Relaxed surfaces of Mg2Ir5GeB2 (P4/mbm)

Miller indices refer to the conventional cell with roughly a = 9.4 Å, c = 2.9 Å. A slab's termination, or an adsorbate's site, needn't be the most stable one. Unless it was free, the lattice is the bulk crystal's, which may come from another functional.

A (110) slab (16 B, 8 Ge, 40 Ir and 16 Mg atoms), relaxed in r2SCAN:
80
Lattice="5.8467 0 0 0 13.2968 0 0 0 27.6168" pbc="T T F"
Ge 0 0.139 7.317
Ge 0 6.509 7.317
B 2.923 3.324 7.844
Ir 1.479 1.888 8.252
Ir 4.367 1.888 8.252
Ir 1.479 4.76 8.252
Ir 4.367 4.76 8.252
Mg 0 9.973 8.278
Mg 2.923 9.973 8.259
B 0 3.324 8.721
Ir 1.455 7.563 9.037
Ir 4.392 7.563 9.037
Ir 1.455 12.382 9.037
Ir 4.392 12.382 9.037
Mg 2.923 0.998 10.449
Mg 2.923 5.651 10.449
B 0 8.276 10.404
B 2.923 8.313 10.432
B 2.923 11.632 10.432
B 0 11.669 10.404
Ir 1.467 9.973 10.508
Ir 4.379 9.973 10.508
Mg 0 0.996 10.569
Ir 1.452 3.324 10.551
Ir 4.395 3.324 10.551
Mg 0 5.653 10.569
Ir 1.463 7.595 11.914
Ir 4.384 7.595 11.914
Ir 1.463 12.35 11.914
Ir 4.384 12.35 11.914
B 0 3.324 12.087
B 2.923 3.324 12.1
Mg 0 9.973 12.807
Mg 2.923 9.973 12.819
Ir 1.463 1.901 12.905
Ir 4.383 1.901 12.905
Ir 1.463 4.747 12.905
Ir 4.383 4.747 12.905
Ge 0 0.002 13.815
Ge 0 6.647 13.815
Ge 2.923 6.65 13.802
Ge 2.923 13.295 13.802
Ir 1.46 8.55 14.712
Ir 4.387 8.55 14.712
Ir 1.46 11.396 14.712
Ir 4.387 11.396 14.712
Mg 0 3.324 14.798
Mg 2.923 3.324 14.81
B 0 9.973 15.516
B 2.923 9.973 15.529
Ir 1.46 0.947 15.703
Ir 4.386 0.947 15.703
Ir 1.46 5.702 15.703
Ir 4.386 5.702 15.703
Mg 2.923 7.644 17.048
Mg 2.923 12.301 17.048
Ir 1.456 3.324 17.109
Ir 4.391 3.324 17.109
Ir 1.472 9.973 17.066
Ir 4.375 9.973 17.066
B 2.923 1.627 17.213
B 0 1.664 17.185
B 0 4.984 17.185
B 2.923 5.021 17.213
Mg 0 7.646 17.168
Mg 0 12.299 17.168
Ir 1.469 0.914 18.579
Ir 4.378 0.914 18.579
Ir 1.469 5.734 18.579
Ir 4.378 5.734 18.579
B 2.923 9.973 18.896
Mg 2.923 3.324 19.339
Mg 0 3.324 19.358
Ir 1.444 8.537 19.365
Ir 4.403 8.537 19.365
Ir 1.444 11.408 19.365
Ir 4.403 11.408 19.365
B 0 9.973 19.772
Ge 2.923 6.788 20.3
Ge 2.923 13.158 20.3

A (311) slab (20 B, 10 Ge, 50 Ir and 20 Mg atoms), relaxed in r2SCAN:
100
Lattice="9.8462 0 0 -2.6039 12.5912 0 0 0 24.7609" pbc="T T F"
Ir 3.311 11.717 7.593
B 1.636 3.548 7.783
Mg 0.164 7.183 7.822
Mg 4.909 9.28 7.783
Ge 7.251 5.514 7.915
Ir 2.486 1.699 8.01
Ge 0.889 11.772 8.011
B 6.971 0.864 8.21
Ir -0.267 4.446 8.188
Ir 7.385 8.172 8.243
B 7.494 10.214 8.222
Mg -0.205 1.698 8.286
Ir 2.313 5.571 8.319
Ir 5.866 11.849 8.303
Mg 4.395 3.734 8.415
Ir 7.144 3.019 8.454
Ir 4.846 6.581 8.495
B 3.023 7.631 8.482
Ir 2.313 9.589 8.682
Ir -1.364 11.864 9.123
Ir 5.119 1.142 9.265
B 0.768 5.384 9.748
Mg -0.454 9.362 9.72
Ir 1.68 3.417 9.956
Mg 4.008 11.185 10.103
B 6.114 2.731 10.244
Ir -1.136 6.394 10.186
Ir 6.636 9.993 10.216
B 6.622 12.162 10.248
Ge 2.761 1.076 10.32
Ir 7.676 1.129 10.346
Ge 6.367 7.396 10.306
Ir 1.432 7.472 10.295
Ir 6.187 4.877 10.467
Ir 4.028 8.415 10.508
Mg 8.836 3.592 10.63
Mg 3.463 5.571 10.722
Ir 1.223 11.437 10.737
B 2.14 9.473 10.778
Ir 0.402 1.152 11.339
Ir 4.235 2.961 11.331
B -0.092 7.255 11.841
Ir 0.813 5.294 11.926
Mg -1.39 11.141 11.923
Mg 5.65 0.513 12.061
Ir 7.87 8.254 12.226
Ir 5.742 11.84 12.23
B 8.36 1.414 12.406
Ge 1.885 2.988 12.38
Ir 6.808 2.988 12.38
B 5.257 4.562 12.355
Ir 0.583 9.284 12.38
Ge 5.506 9.284 12.38
Ir 5.271 6.727 12.531
Ir 3.143 10.313 12.535
Mg 7.967 5.463 12.7
Ir 2.957 0.682 12.835
Mg 2.557 7.427 12.838
B 1.258 11.312 12.92
Ir -0.464 3.015 13.43
Ir 3.369 4.824 13.422
Mg 0.308 0.405 14.039
Ir -0.056 7.13 14.024
B -0.974 9.095 13.983
Mg 4.781 2.384 14.131
Ir 7.43 1.1 14.294
Ir 6.985 10.153 14.253
Ir 5.94 4.847 14.414
Ge 1.009 4.9 14.44
B 7.503 3.245 14.516
B 4.391 6.405 14.513
Ir 4.377 8.574 14.545
Ir -0.265 11.095 14.466
Ge 4.646 11.171 14.455
Ir 2.302 12.173 14.575
Mg 7.005 7.382 14.658
Ir 2.09 2.559 14.805
B 3.003 0.592 15.013
Mg 1.62 9.205 15.04
Ir 8.498 4.834 15.496
Ir 2.531 6.703 15.638
Ir -1.146 8.978 16.079
Mg 9.222 2.242 16.346
Ir 6.473 2.957 16.307
B -1.856 10.936 16.279
Ir 6.166 11.986 16.266
Ir 1.458 0.405 16.441
Mg 3.975 4.278 16.475
Ir 5.147 6.718 16.458
B 3.519 8.353 16.539
Ir 3.628 10.395 16.517
Ir 4.038 1.53 16.573
B 6.645 5.112 16.551
Ge 0.278 6.796 16.75
Ge 6.366 0.462 16.845
Ir 1.285 4.277 16.751
Mg 1.003 11.385 16.939
B 2.135 2.428 16.978
Mg 6.104 9.287 16.978
Ir 7.702 6.85 17.168

A (221) slab (20 B, 10 Ge, 50 Ir and 20 Mg atoms), relaxed in r2SCAN with the first 34 atoms held:
100
Lattice="11.0719 0 0 3.0875 10.6327 0 0 0 25.2996" pbc="T T F"
Ir 3.379 1.368 10.611
Ir 9.335 8.18 10.611
Ir 5.51 6.513 10.935
Ir 3.799 8.792 10.935
Mg 6.586 9.103 11.112
Ir 5.669 0.1 11.552
B 10.977 4.086 11.55
Ir 1.677 5.416 11.552
B 3.448 6.746 11.554
Mg 7.839 1.729 11.992
Ir 10.626 2.04 12.17
Ir 8.915 4.319 12.17
Ir 5.09 2.652 12.493
Ir 11.046 9.465 12.493
B 3.897 0.851 12.65
Mg 2.303 2.974 12.65
Ge 6.441 4.836 12.65
Mg 10.578 6.698 12.65
B 8.984 8.822 12.65
Ge 13.52 10.153 12.65
Ir 1.835 0.208 12.807
Ir 7.791 7.02 12.807
Ir 3.967 5.354 13.13
Ir 2.256 7.633 13.13
Mg 5.042 7.944 13.307
B 9.433 2.927 13.746
Ir 11.205 4.257 13.747
B 1.904 5.587 13.749
Ir 7.213 9.573 13.747
Mg 6.295 0.57 14.188
Ir 9.082 0.881 14.365
Ir 7.371 3.16 14.365
Ir 3.546 1.493 14.688
Ir 9.503 8.305 14.688
B 2.613 6.119 7.374
Mg 10.926 4.048 7.649
Ge 2.62 1.712 7.929
Ge 9.454 7.355 7.929
Ir 2.682 4.238 8.025
Ir 11.897 6.71 8.025
Mg 5.428 5.355 8.159
Mg 2.664 9.036 8.159
B 9.072 0.528 8.31
Ir 11.019 1.135 8.3
B 7.029 3.248 8.31
Ir 8.155 4.949 8.3
Ir 4.939 2.605 8.518
Ir 10.958 9.333 8.518
Mg 8.125 10.258 8.685
Ir 7.063 7.683 8.815
Ir 5.355 9.957 8.815
B 5.002 7.913 9.11
Ir 7.187 1.24 9.252
Ir 3.32 6.65 9.292
B 12.509 5.236 9.397
Mg 9.314 2.837 9.686
Ir 1.053 3.171 10.037
Ir 10.418 5.443 10.037
Ir 9.496 0.049 10.373
B 5.448 2.014 10.439
Ir 6.688 3.79 10.373
B 10.532 9.986 10.439
Ge 0.956 0.664 10.457
Mg 3.891 4.183 10.497
Ge 7.984 6.05 10.457
Mg 12.181 7.887 10.497
Mg 0.74 1.795 14.83
Mg 9.01 5.527 14.83
Ge 4.899 3.643 14.868
B 7.458 7.668 14.886
Ge 11.944 9.005 14.868
B 5.451 10.34 14.886
Ir 6.211 5.879 14.954
Ir 3.385 9.641 14.954
Ir 2.438 4.193 15.278
Ir 11.786 6.488 15.278
Mg 3.496 6.782 15.459
Ir 9.664 3.1 15.832
B 11.438 4.432 15.944
Ir 5.726 8.457 15.925
B 7.812 1.709 15.977
Ir 5.795 2.084 16.565
Mg 7.884 10.077 16.588
Ir 10.697 10.3 16.565
Ir 1.932 0.377 16.805
Ir 7.981 7.067 16.805
Ir 4.597 4.755 17.06
B 5.909 6.492 17.06
Ir 12.928 8.405 17.06
B 3.89 9.181 17.06
Mg 10.311 0.537 17.19
Mg 7.383 4.435 17.19
Ge 3.345 2.43 17.353
Ir 11.912 2.985 17.37
Ir 10.18 5.291 17.37
Ge 10.346 7.851 17.353
Mg 1.916 5.596 17.715
Ir 8.297 2.073 17.927
Ir 4.199 7.31 17.914
B 9.913 3.287 18.042

A (100) slab (8 B, 4 Ge, 20 Ir and 8 Mg atoms), relaxed in r2SCAN with the first 22 atoms held:
40
Lattice="2.9234 0 0 0 9.4023 0 0 0 32.6551" pbc="T T F"
Mg 0 7.756 11.392
B 0 1.177 11.861
Ir 1.462 2.697 12.356
Ir 1.462 0 13.038
Ge 0 4.701 13.038
Ir 1.462 6.706 13.72
B 0 8.225 14.215
Mg 0 1.647 14.685
Ir 1.462 4.019 15.043
Ir 1.462 8.72 15.735
Mg 0 6.348 16.093
B 0 3.524 16.562
Ir 1.462 2.004 17.058
Ge 0 0 17.739
Ir 1.462 4.701 17.739
Ir 1.462 7.398 18.421
B 0 5.878 18.916
Mg 0 3.055 19.386
Ir 1.462 0.682 19.744
Ir 1.462 5.383 20.436
Mg 0 7.756 20.794
B 0 1.177 21.263
B 0 3.421 7.597
Ir 1.462 1.993 7.832
Ge 0 9.325 8.221
Ir 1.462 4.758 8.287
Ir 1.462 7.447 9.092
B 0 5.944 9.473
Mg 0 3.078 10.032
Ir 1.462 0.676 10.369
Ir 1.462 5.359 11.03
Ir 1.462 2.701 21.691
Ir 1.462 0.057 22.44
Ge 0 4.679 22.495
Ir 1.462 6.756 22.957
B 0 8.235 23.658
Mg 0 1.684 24.277
Ir 1.462 4.047 24.346
Ir 1.462 8.596 25.086
Mg 0 6.172 25.312

A (311) slab (20 B, 10 Ge, 50 Ir and 20 Mg atoms), relaxed in r2SCAN:
100
Lattice="9.8462 0 0 -2.6039 12.5912 0 0 0 24.7246" pbc="T T F"
Ir -0.297 10.012 7.521
Mg 0.215 7.277 7.734
B 1.591 3.531 7.773
Ge 7.256 5.522 7.849
Mg 4.906 9.277 7.911
Ge 1.173 11.929 7.941
Ir 2.581 1.764 7.986
B 7.046 0.878 8.208
Ir -0.261 4.489 8.178
Ir 7.43 8.107 8.154
Mg -0.141 1.764 8.294
Ir 2.319 5.581 8.327
B 7.633 10.186 8.255
Ir 5.866 11.98 8.328
Mg 4.455 3.787 8.366
Ir 7.164 3.052 8.451
Ir 4.914 6.609 8.456
B 3.068 7.6 8.518
Ir 1.997 9.422 8.635
Ir 5.169 1.127 9.101
Ir -1.345 11.928 9.226
B 0.762 5.394 9.748
Mg 3.798 11.25 9.821
Ir 1.683 3.427 9.947
Mg -0.603 9.17 9.947
B 6.131 2.732 10.232
Ir -1.139 6.383 10.191
Ir 6.577 9.985 10.151
B 6.635 12.151 10.244
Ge 2.781 1.101 10.286
Ir 7.652 1.122 10.343
Ir 1.465 7.41 10.347
Ge 6.38 7.403 10.269
Ir 4.015 8.481 10.445
Ir 6.196 4.879 10.463
Mg 8.838 3.587 10.629
Mg 3.511 5.589 10.697
B 2.133 9.47 10.742
Ir 1.207 11.431 10.696
Ir 0.392 1.157 11.334
Ir 4.247 2.963 11.292
Ir 0.803 5.274 11.937
B -0.095 7.242 11.851
Mg -1.433 11.14 11.92
Mg 5.641 0.506 12.004
Ir 5.716 11.82 12.205
B 5.257 4.568 12.342
Ir 7.854 8.237 12.256
B 8.359 1.408 12.383
Ge 1.885 2.988 12.362
Ir 6.808 2.988 12.362
Ir 0.583 9.284 12.362
Ge 5.506 9.284 12.362
Ir 5.297 6.747 12.52
Ir 3.159 10.33 12.469
Mg 7.975 5.47 12.721
Ir 2.968 0.702 12.787
Mg 2.6 7.427 12.804
B 1.261 11.325 12.874
Ir -0.477 3.013 13.433
Ir 3.378 4.819 13.391
Mg 0.259 0.387 14.028
Ir -0.041 7.137 14.029
B -0.967 9.097 13.982
Mg 4.779 2.389 14.096
Ir 7.421 1.097 14.262
Ir 6.998 10.086 14.279
Ge 0.989 4.875 14.439
Ir 5.965 4.854 14.382
Ir -0.298 11.157 14.378
B 7.486 3.244 14.492
B 4.378 6.416 14.481
Ge 4.633 11.165 14.456
Ir 2.306 12.184 14.533
Ir 4.436 8.582 14.574
Ir 2.087 2.549 14.778
Mg 1.77 9.398 14.777
Mg 7.215 7.317 14.904
B 3.009 0.582 14.977
Ir 2.512 6.64 15.499
Ir 8.447 4.849 15.623
Ir -0.831 9.145 16.09
B -1.901 10.967 16.207
Ir 6.453 2.924 16.274
Ir 6.098 11.958 16.269
Ir 1.452 0.395 16.398
Mg 9.162 2.189 16.359
Mg 3.911 4.212 16.43
Ir 5.147 6.587 16.396
Ir 4.032 1.487 16.547
B 6.571 5.098 16.517
B 3.38 8.381 16.469
Ir 3.583 10.461 16.57
Ir 1.189 4.212 16.738
Ge -0.006 6.638 16.783
Mg 6.107 9.29 16.813
Ge 6.361 0.454 16.876
B 2.18 2.445 16.951
Mg 0.951 11.29 16.991
Ir 1.464 8.555 17.204

A (311) slab (20 B, 10 Ge, 50 Ir and 20 Mg atoms), relaxed in r2SCAN with the first 36 atoms held:
100
Lattice="9.8462 0 0 -2.6039 12.5912 0 0 0 24.2299" pbc="T T F"
Ir 2.97 7.718 10.207
B 3.877 5.753 10.285
Ir -0.463 10.032 10.816
Ir 3.365 11.842 10.798
B 1.629 3.53 11.329
Ir 2.536 1.565 11.407
Mg 0.313 7.403 11.432
Mg 4.802 9.383 11.537
Ir -0.256 4.529 11.705
Ir 7.459 8.13 11.71
B 6.986 0.849 11.848
Ir 2.319 5.57 11.849
Ge 7.242 5.57 11.849
Ge 1.017 11.866 11.849
Ir 5.94 11.866 11.849
B 7.498 10.291 11.851
Ir 7.025 3.01 11.989
Ir 4.894 6.612 11.994
Mg -0.164 1.758 12.162
Mg 4.325 3.737 12.267
Ir 2.102 9.575 12.292
B 3.009 7.61 12.37
Ir 5.101 1.108 12.883
Ir -1.331 11.889 12.901
B 0.761 5.387 13.414
Ir 1.668 3.422 13.492
Mg -0.555 9.26 13.516
Mg 3.934 11.239 13.622
Ir -1.124 6.385 13.79
Ir 6.591 9.987 13.794
Ge 2.753 1.131 13.934
Ir 7.676 1.131 13.934
B 6.118 2.706 13.932
Ir 1.451 7.427 13.934
Ge 6.374 7.427 13.934
B 6.63 12.148 13.936
Mg 1.942 3.531 7.285
B 0.815 12.359 7.277
Ge 9.021 1.811 7.367
Mg 6.621 5.564 7.381
Ge 2.841 7.993 7.549
Ir 1.678 10.508 7.502
Ir 1.5 0.76 7.648
Ir -0.71 4.44 7.696
B -0.498 6.451 7.736
B 6.161 9.773 7.698
Mg -1.058 10.655 7.744
Ir 4.04 1.859 7.796
Ir 7.577 8.278 7.82
Mg 6.134 0.038 7.854
Ir 6.619 2.869 7.944
B 4.783 3.89 7.944
Ir 6.257 11.933 7.929
Ir 3.919 5.819 8.19
Ir 0.349 8.164 8.574
Ir 4.287 10.014 8.618
B 2.513 1.666 9.232
Mg 1.252 5.62 9.243
Mg 5.619 7.536 9.425
Ir 0.819 12.273 9.421
Ir 0.608 2.679 9.655
Ir 8.328 6.283 9.658
B -1.471 8.439 9.738
B 5.238 11.6 9.713
Ir 3.186 3.729 9.804
Ge 8.106 3.678 9.757
Ge 1.907 9.943 9.805
Ir 6.787 10.013 9.83
Ir 7.913 1.16 9.945
Ir 5.767 4.711 9.97
Mg -1.88 12.475 10.091
Mg 5.213 1.853 10.177
Ir 6.141 4.872 14.025
Ir 4.048 8.451 14.049
Mg 8.82 3.658 14.19
Mg 3.45 5.605 14.312
Ir 1.227 11.425 14.285
B 2.158 9.457 14.487
Ir 4.233 2.938 14.936
Ir 0.394 1.114 14.951
Ir 0.803 5.315 15.557
B -0.115 7.238 15.683
Ir 7.881 8.244 15.748
Mg -1.496 11.102 15.81
Ir 5.604 11.803 15.769
Mg 5.691 0.57 15.925
Ir 6.855 3.058 15.918
Ir 0.6 9.28 15.911
Ir 5.318 6.745 16.043
B 8.386 1.291 16.102
B 5.331 4.567 16.077
Ir 3.18 10.381 16.052
Ir 2.985 0.529 16.255
Ge 1.918 3.002 16.347
Ge 5.508 9.308 16.328
Mg 7.913 5.564 16.392
Mg 2.647 7.514 16.45
B 1.341 11.329 16.464
Ir -0.53 3.011 16.697
Ir 3.444 4.863 16.781

A (211) slab (20 B, 10 Ge, 50 Ir and 20 Mg atoms), relaxed in r2SCAN with the first 33 atoms held:
100
Lattice="9.8462 0 0 -1.7359 10.935 0 0 0 26.0254" pbc="T T F"
Ir 4.233 1.124 10.927
Ir 4.026 6.696 11.103
Ir 6.591 8.241 11.114
Mg 3.934 9.503 11.183
B 2.141 7.604 11.663
B 6.63 10.335 11.665
Ge 1.885 0.946 11.963
Ir 6.808 0.946 11.963
Ir 0.8 3.279 11.966
Ir 1.234 9.548 11.961
B 5.25 2.493 12.262
B -0.107 5.223 12.264
Mg 7.947 3.324 12.743
Ir 5.289 4.587 12.813
Ir 7.855 6.131 12.823
Ir 9.383 0.769 13
Mg -1.423 9.005 13.102
Mg 2.59 5.248 13.224
Ir 0.583 7.126 13.163
Ge 5.506 7.126 13.163
Ir 3.365 2.549 13.327
Ir 3.158 8.121 13.504
Ir 5.724 9.666 13.514
Mg 3.066 10.929 13.584
B 7.498 0.825 14.065
B 1.273 9.03 14.063
Ir 2.102 0.039 14.361
Ge 1.017 2.372 14.363
Ir 5.94 2.372 14.363
Ir -0.068 4.704 14.366
B 4.382 3.918 14.662
B -0.975 6.649 14.664
Mg 7.079 4.75 15.143
Ge 1.901 8.981 7.127
Ir 2.57 0.5 7.445
Ir 2.839 6.707 7.406
Ir 6.773 9.181 7.387
B 1.669 2.336 7.549
B 5.402 10.679 7.485
Mg 9.697 0.565 7.695
Ge 7.3 4.29 8.024
Ir 7.149 1.758 8.135
Ir -0.258 3.222 8.128
Mg 0.183 6.13 8.111
Mg 4.411 2.448 8.178
Ir -0.479 8.938 8.206
Ir 2.263 4.247 8.348
Ir 3.503 10.601 8.389
Ir 4.935 5.202 8.749
Ir 7.429 6.763 8.735
Mg 4.813 8.008 8.713
B 3.077 6.071 9.293
B 7.523 8.848 9.251
Ir 2.086 8.128 9.59
Ge 1.057 10.4 9.588
Ir 1.701 1.843 9.656
Ir 5.929 10.461 9.66
B 6.098 1.087 9.81
B 0.777 3.811 9.83
Mg 8.842 1.885 10.357
Ir 6.156 3.17 10.444
Ir 8.72 4.72 10.441
Mg -0.561 7.567 10.645
Ir -1.33 10.272 10.64
Ge 6.389 5.686 10.711
Mg 3.467 3.815 10.761
Ir 1.439 5.724 10.779
Ir 4.419 6.014 15.182
Ir 7.005 7.559 15.197
Ir 8.549 2.178 15.347
Ir -0.271 8.522 15.533
Mg 7.562 10.45 15.471
Mg 1.731 6.69 15.585
Ge 4.654 8.568 15.567
Ir 2.482 3.965 15.659
Ir 2.308 9.548 15.84
Ir 6.599 0.136 15.85
Mg 3.86 1.502 15.899
B 6.645 2.242 16.424
B 0.408 10.462 16.45
Ir 1.151 1.596 16.826
Ir 4.983 3.899 16.831
Ir -0.941 6.105 16.773
B 3.583 5.451 17.143
B 8.009 7.959 17.196
Ir 3.611 7.546 17.515
Ir 6.18 9.012 17.477
Ir 7.636 3.682 17.58
Ge 0.184 3.759 17.649
Mg 6.179 6.237 17.639
Ir -1.143 9.952 17.792
Ir 1.733 5.526 17.915
Mg 8.399 0.899 17.974
Ir 3.275 0.126 18.113
Ir 5.589 1.482 18.078
Mg 0.971 8.203 18.052
Mg 3.01 2.942 18.374
Ge 3.842 9.9 18.391
B 5.964 3.351 18.62
B 1.434 0.637 18.672

A (111) slab (16 B, 8 Ge, 40 Ir and 16 Mg atoms), relaxed in r2SCAN:
80
Lattice="9.8462 0 0 0.868 9.8079 0 0 0 25.0244" pbc="T T F"
Mg 5.981 6.857 7.244
B 7.73 4.762 7.384
Ir 3.451 5.683 7.809
Ir 1.526 7.756 7.807
Mg 0.708 5.11 7.987
B 5.476 9.536 7.965
Ir 5.884 4.287 8.058
Ir 9.156 0.671 8.167
Ge 3.558 3.247 8.212
Ge 9.012 8.257 8.307
Ir 8.563 3.329 8.532
Ir 4.085 8.206 8.488
Mg 6.53 1.512 8.695
Ir 7.967 6.054 8.968
Ir 1.277 2.565 9.117
B 2.475 6.74 9.244
Ir 3.916 1 9.377
Ir 6.706 8.667 9.359
Mg 2.175 9.662 9.731
B 7.022 4.127 9.797
B 9.297 1.69 9.872
Mg 5.223 6.142 9.911
Ir 2.559 4.879 10.329
Ir 10.419 6.993 10.295
B 4.727 8.854 10.43
Ir 5.107 3.371 10.629
Ir 9.152 9.665 10.651
Mg 9.691 4.36 10.776
Ge 2.752 2.523 11.12
Ir 7.685 2.505 11.189
Ir 3.175 7.439 11.198
Ge 8.123 7.439 11.193
Mg 5.68 0.692 11.516
Ir 7.065 5.158 11.701
Ir 0.41 1.653 11.774
B 1.617 5.977 11.845
Ir 2.985 0.174 12.079
Ir 5.768 7.873 12.081
B 8.374 0.885 12.52
B 6.111 3.361 12.504
Mg 4.328 5.292 12.547
Mg 1.179 8.762 12.477
Ir 1.654 4.072 12.946
Ir 9.584 6.181 12.943
B 3.889 8.077 13.179
Ir 4.229 2.593 13.251
Ir 8.287 8.896 13.323
Mg 8.805 3.554 13.508
Ir 6.8 1.741 13.836
Ir 2.332 6.615 13.827
Ge 7.23 6.615 13.831
Ge 1.887 1.724 13.904
Mg 5.662 9.695 14.249
Ir 9.377 0.875 14.396
Ir 6.201 4.389 14.374
B 0.779 5.2 14.595
Ir 4.934 7.061 14.73
Ir 2.948 9.175 14.696
Mg 10.13 7.912 15.114
B 7.463 0.119 15.228
B 5.188 2.556 15.152
Mg 3.331 4.392 15.294
Ir 0.722 3.246 15.647
Ir 8.647 5.387 15.665
B 3.032 7.314 15.781
Ir 3.361 1.681 15.907
Ir 7.385 8.001 16.056
Mg 7.955 2.734 16.33
Ir 5.922 0.917 16.493
Ir 1.421 5.848 16.536
Ge 6.341 5.797 16.717
Ge 1.08 0.999 16.813
Ir 5.329 3.575 16.857
Mg 4.798 8.945 17.037
Ir 9.469 9.767 16.967
B 9.877 4.518 17.059
Ir 3.98 6.298 17.217
Ir 2.056 8.371 17.216
B 7.622 9.292 17.64
Mg 9.372 7.197 17.781
